Relaxed structures: R-3m LaCuO2(01-12) on Fm-3m RbI(100)

6 cells of LaCuO2(01-12) on 5 of RbI(100), with [01-1-1] along [01-3]; the film is strained by +0.6% and −4.5% in the plane and +2.6% along its normal. The learned potential PET-MAD placed the film on the substrate, for up to three pairs of terminations. DFT then relaxed up to 6 Å on each side of the interface, with the rest of the substrate held and the rest of the film rigid, and the same atoms of each slab alone.

The interface (36 Cu, 25 I, 36 La, 72 O and 25 Rb atoms), relaxed in r2SCAN+rVV10:
194
Lattice="5.1726 10.3452 0 -10.3452 5.1726 0 0 0 48" pbc="T T F"
Rb 0.001 0.005 6.875
I -2.587 2.59 6.851
Rb -5.171 5.177 6.875
Rb 0.001 5.177 6.875
I -7.759 7.763 6.851
I -2.587 7.763 6.851
I 2.586 7.763 6.851
Rb -5.171 10.35 6.875
Rb 0.001 10.35 6.875
I -2.587 12.936 6.851
I -0.005 0.002 10.521
Rb -2.576 2.596 10.514
I -5.178 5.175 10.521
I -0.005 5.175 10.521
Rb -7.748 7.769 10.514
Rb -2.576 7.769 10.514
Rb 2.597 7.769 10.514
I -5.178 10.347 10.521
I -0.005 10.347 10.521
Rb -2.576 12.942 10.514
Rb 0 0 14.179
I -2.586 2.586 14.179
Rb -5.173 5.173 14.179
Rb 0 5.173 14.179
I -7.759 7.759 14.179
I -2.586 7.759 14.179
I 2.586 7.759 14.179
Rb -5.173 10.345 14.179
Rb 0 10.345 14.179
I -2.586 12.931 14.179
Rb -2.551 2.559 17.791
I -0.034 5.149 17.841
I -5.062 5.237 17.785
Rb -7.771 7.737 17.796
Rb 2.542 7.705 17.781
I -5.108 10.381 17.849
Rb -2.504 7.816 17.856
I 0.037 10.372 17.856
Rb -2.476 13.009 17.923
I -5.193 15.429 17.859
I -7.917 7.537 21.322
I -2.528 2.418 21.416
Rb -4.751 5.527 21.37
I 2.373 7.414 21.379
Rb -5.174 10.417 21.42
Rb -5.316 15.089 21.489
Rb -0.067 4.875 21.558
Rb 0.06 10.525 21.561
I -2.396 8.073 21.669
I -2.102 13.393 21.68
O -4.609 11.991 23.937
O -0.191 3.517 24.107
O -3.804 5.131 24.081
O -1.001 10.286 24.198
O -6.956 6.794 24.548
O 2.285 8.707 24.493
Cu -3.934 13.469 24.728
La -2.44 3.312 24.792
La -6.021 4.747 24.799
La -9.257 6.818 24.837
La 0.043 8.303 24.819
La -3.27 10.203 24.836
La -6.785 11.955 24.836
Cu 0.531 4.898 24.941
Cu -3.093 6.589 24.864
Cu 3.103 10.163 25.046
Cu -0.252 11.694 24.985
Cu -6.245 8.321 25.075
O -8.406 4.567 25.524
O -1.237 1.303 25.552
O -4.708 2.844 25.625
O 1.28 6.338 25.632
O -2.315 8.054 25.57
O -5.589 9.897 25.568
O -5.836 5.146 27.128
O 0.167 8.654 27.142
O -2.326 3.502 27.168
O -9.207 6.945 27.18
O -3.185 10.376 27.17
O -6.634 12.119 27.179
La -1.189 1.489 27.943
La -8.116 4.89 27.93
Cu -1.59 4.931 27.933
Cu -5.128 6.626 27.868
La -2.108 8.312 27.943
Cu -8.498 8.4 27.931
Cu 0.925 10.108 27.88
Cu -2.456 11.812 27.94
Cu -5.934 13.569 27.937
La -4.618 3.211 27.974
La 1.412 6.705 27.985
La -5.506 10.098 27.954
O -0.883 6.364 28.719
O -4.409 8.049 28.694
O -7.801 9.845 28.708
O 1.683 11.514 28.692
O -1.761 13.255 28.715
O -5.223 15.004 28.712
O -1.083 1.714 30.389
O -4.531 3.438 30.389
O -7.979 5.162 30.389
O 1.504 6.886 30.389
O -1.945 8.61 30.389
O -5.393 10.335 30.389
Cu -0.352 3.155 31.126
Cu -3.801 4.879 31.126
Cu -7.249 6.603 31.126
La -0.785 6.605 31.125
La -4.233 8.329 31.125
Cu 2.234 8.328 31.126
La -7.681 10.053 31.125
Cu -1.214 10.052 31.126
Cu -4.663 11.776 31.126
La 1.802 11.777 31.125
La -1.647 13.502 31.125
La -5.095 15.226 31.125
O 0.373 4.6 31.86
O -3.075 6.324 31.86
O -6.523 8.049 31.86
O 2.96 9.773 31.86
O -0.489 11.497 31.86
O -3.937 13.221 31.86
O -0.739 6.712 33.558
O -4.187 8.436 33.558
O -7.635 10.161 33.558
O 1.848 11.885 33.558
O -1.601 13.609 33.558
O -5.049 15.333 33.558
Cu -2.595 2.981 34.295
Cu -6.043 4.705 34.295
La 0.422 4.706 34.294
Cu -9.491 6.43 34.295
La -3.027 6.431 34.294
La -6.475 8.155 34.294
Cu -0.008 8.154 34.295
Cu -3.457 9.878 34.295
La 3.008 9.879 34.294
Cu -6.905 11.602 34.295
La -0.441 11.603 34.294
La -3.889 13.327 34.294
O -1.869 4.426 35.029
O -5.317 6.15 35.029
O -8.766 7.875 35.029
O 0.717 9.599 35.029
O -2.731 11.323 35.029
O -6.179 13.047 35.029
O 0.521 4.899 36.702
O -2.928 6.623 36.702
O -6.376 8.347 36.702
O 3.107 10.071 36.702
O -0.341 11.795 36.702
O -3.79 13.52 36.702
Cu -1.342 1.165 37.474
Cu -4.79 2.889 37.474
Cu -8.239 4.614 37.474
La -1.77 4.626 37.45
Cu 1.244 6.338 37.474
La -5.218 6.35 37.45
La -8.667 8.074 37.45
Cu -2.204 8.062 37.474
Cu -5.652 9.786 37.474
La 0.816 9.799 37.45
La -2.632 11.523 37.45
La -6.08 13.247 37.45
O -0.617 2.614 38.234
O -4.066 4.339 38.234
O -7.514 6.063 38.234
O 1.969 7.787 38.234
O -1.479 9.511 38.234
O -4.928 11.235 38.234
O -1.652 4.857 39.811
O -5.1 6.582 39.811
O -8.549 8.306 39.811
O 0.934 10.03 39.811
O -2.514 11.754 39.811
O -5.962 13.478 39.811
Cu -0.906 6.344 40.447
Cu -4.355 8.068 40.447
Cu -7.803 9.793 40.447
Cu 1.68 11.517 40.447
Cu -1.768 13.241 40.447
Cu -5.217 14.965 40.447
La -0.536 2.775 40.566
La -3.984 4.499 40.566
La -7.432 6.223 40.566
La 2.051 7.947 40.566
La -1.398 9.672 40.566
La -4.846 11.396 40.566
O -2.767 2.623 41.174
O -6.215 4.347 41.174
O -9.664 6.071 41.174
O -0.181 7.795 41.174
O -3.629 9.52 41.174
O -7.077 11.244 41.174

The strained slab of R-3m LaCuO2(01-12) alone (36 Cu, 36 La and 72 O atoms), relaxed in r2SCAN+rVV10:
144
Lattice="5.1726 10.3452 0 -10.3452 5.1726 0 0 0 30.24" pbc="T T F"
O -0.223 3.417 6.617
O -3.672 5.141 6.619
O -7.119 6.865 6.617
O 2.365 8.59 6.619
O -1.085 10.313 6.618
O -4.532 12.037 6.618
La -2.455 3.263 7.249
La -5.904 4.986 7.248
La -9.352 6.712 7.249
La 0.132 8.435 7.249
La -3.317 10.159 7.249
La -6.765 11.884 7.249
Cu 0.505 4.871 7.334
Cu -2.944 6.595 7.336
Cu -6.392 8.318 7.334
Cu 3.091 10.044 7.335
Cu -0.357 11.767 7.335
Cu -3.806 13.492 7.335
O -1.342 1.178 7.988
O -4.79 2.9 7.988
O -8.24 4.626 7.988
O 1.245 6.349 7.988
O -2.204 8.074 7.989
O -5.653 9.797 7.988
O -2.36 3.451 9.581
O -5.809 5.175 9.58
O -9.257 6.899 9.581
O 0.227 8.623 9.581
O -3.222 10.348 9.581
O -6.67 12.071 9.582
Cu -1.636 4.897 10.334
Cu -5.085 6.621 10.333
Cu -8.533 8.345 10.335
Cu 0.95 10.069 10.334
Cu -2.499 11.794 10.334
Cu -5.947 13.517 10.335
La -1.214 1.431 10.369
La -4.662 3.156 10.369
La -8.111 4.88 10.369
La 1.372 6.603 10.369
La -2.075 8.329 10.369
La -5.525 10.051 10.369
O -0.921 6.328 11.115
O -4.368 8.051 11.115
O -7.817 9.776 11.116
O 1.666 11.501 11.115
O -1.783 13.225 11.115
O -5.231 14.948 11.115
O -1.108 1.647 12.8
O -4.557 3.371 12.8
O -8.005 5.096 12.8
O 1.478 6.82 12.8
O -1.97 8.544 12.8
O -5.419 10.268 12.8
Cu -0.378 3.089 13.537
Cu -3.826 4.813 13.537
Cu -7.275 6.537 13.537
La -0.81 6.538 13.536
La -4.259 8.263 13.536
Cu 2.208 8.261 13.537
La -7.707 9.987 13.536
Cu -1.24 9.986 13.537
Cu -4.688 11.71 13.537
La 1.776 11.711 13.536
La -1.672 13.435 13.536
La -5.121 15.159 13.536
O 0.348 4.534 14.271
O -3.101 6.258 14.271
O -6.549 7.982 14.271
O 2.934 9.707 14.271
O -0.515 11.431 14.271
O -3.963 13.155 14.271
O -0.764 6.646 15.969
O -4.213 8.37 15.969
O -7.661 10.094 15.969
O 1.822 11.818 15.969
O -1.626 13.543 15.969
O -5.075 15.267 15.969
Cu -2.62 2.915 16.707
Cu -6.069 4.639 16.707
La 0.396 4.64 16.706
Cu -9.517 6.363 16.707
La -3.053 6.364 16.706
La -6.501 8.088 16.706
Cu -0.034 8.087 16.707
Cu -3.482 9.812 16.707
La 2.982 9.813 16.706
Cu -6.931 11.536 16.707
La -0.466 11.537 16.706
La -3.915 13.261 16.706
O -1.895 4.36 17.44
O -5.343 6.084 17.44
O -8.791 7.808 17.44
O 0.692 9.533 17.44
O -2.757 11.257 17.44
O -6.205 12.981 17.44
O 0.495 4.832 19.113
O -2.953 6.556 19.113
O -6.402 8.281 19.113
O 3.081 10.005 19.113
O -0.367 11.729 19.113
O -3.815 13.453 19.113
Cu -1.368 1.099 19.886
Cu -4.816 2.823 19.886
Cu -8.264 4.547 19.886
La -1.796 4.56 19.861
La -5.244 6.284 19.861
Cu 1.219 6.272 19.886
La -8.693 8.008 19.861
Cu -2.23 7.996 19.886
Cu -5.678 9.72 19.886
La 0.791 9.732 19.861
La -2.658 11.456 19.861
La -6.106 13.181 19.861
O -0.643 2.548 20.645
O -4.091 4.272 20.645
O -7.54 5.997 20.645
O 1.943 7.721 20.645
O -1.505 9.445 20.645
O -4.953 11.169 20.645
O -1.678 4.791 22.222
O -5.126 6.515 22.222
O -8.575 8.239 22.222
O 0.909 9.964 22.222
O -2.54 11.688 22.222
O -5.988 13.412 22.222
Cu -0.932 6.278 22.858
Cu -4.38 8.002 22.858
Cu -7.829 9.726 22.858
Cu 1.654 11.451 22.858
Cu -1.794 13.175 22.858
Cu -5.242 14.899 22.858
La -0.561 2.709 22.977
La -4.01 4.433 22.977
La -7.458 6.157 22.977
La 2.025 7.881 22.977
La -1.423 9.605 22.977
La -4.872 11.33 22.977
O -2.793 2.557 23.585
O -6.241 4.281 23.585
O -9.69 6.005 23.585
O -0.206 7.729 23.585
O -3.655 9.453 23.585
O -7.103 11.178 23.585
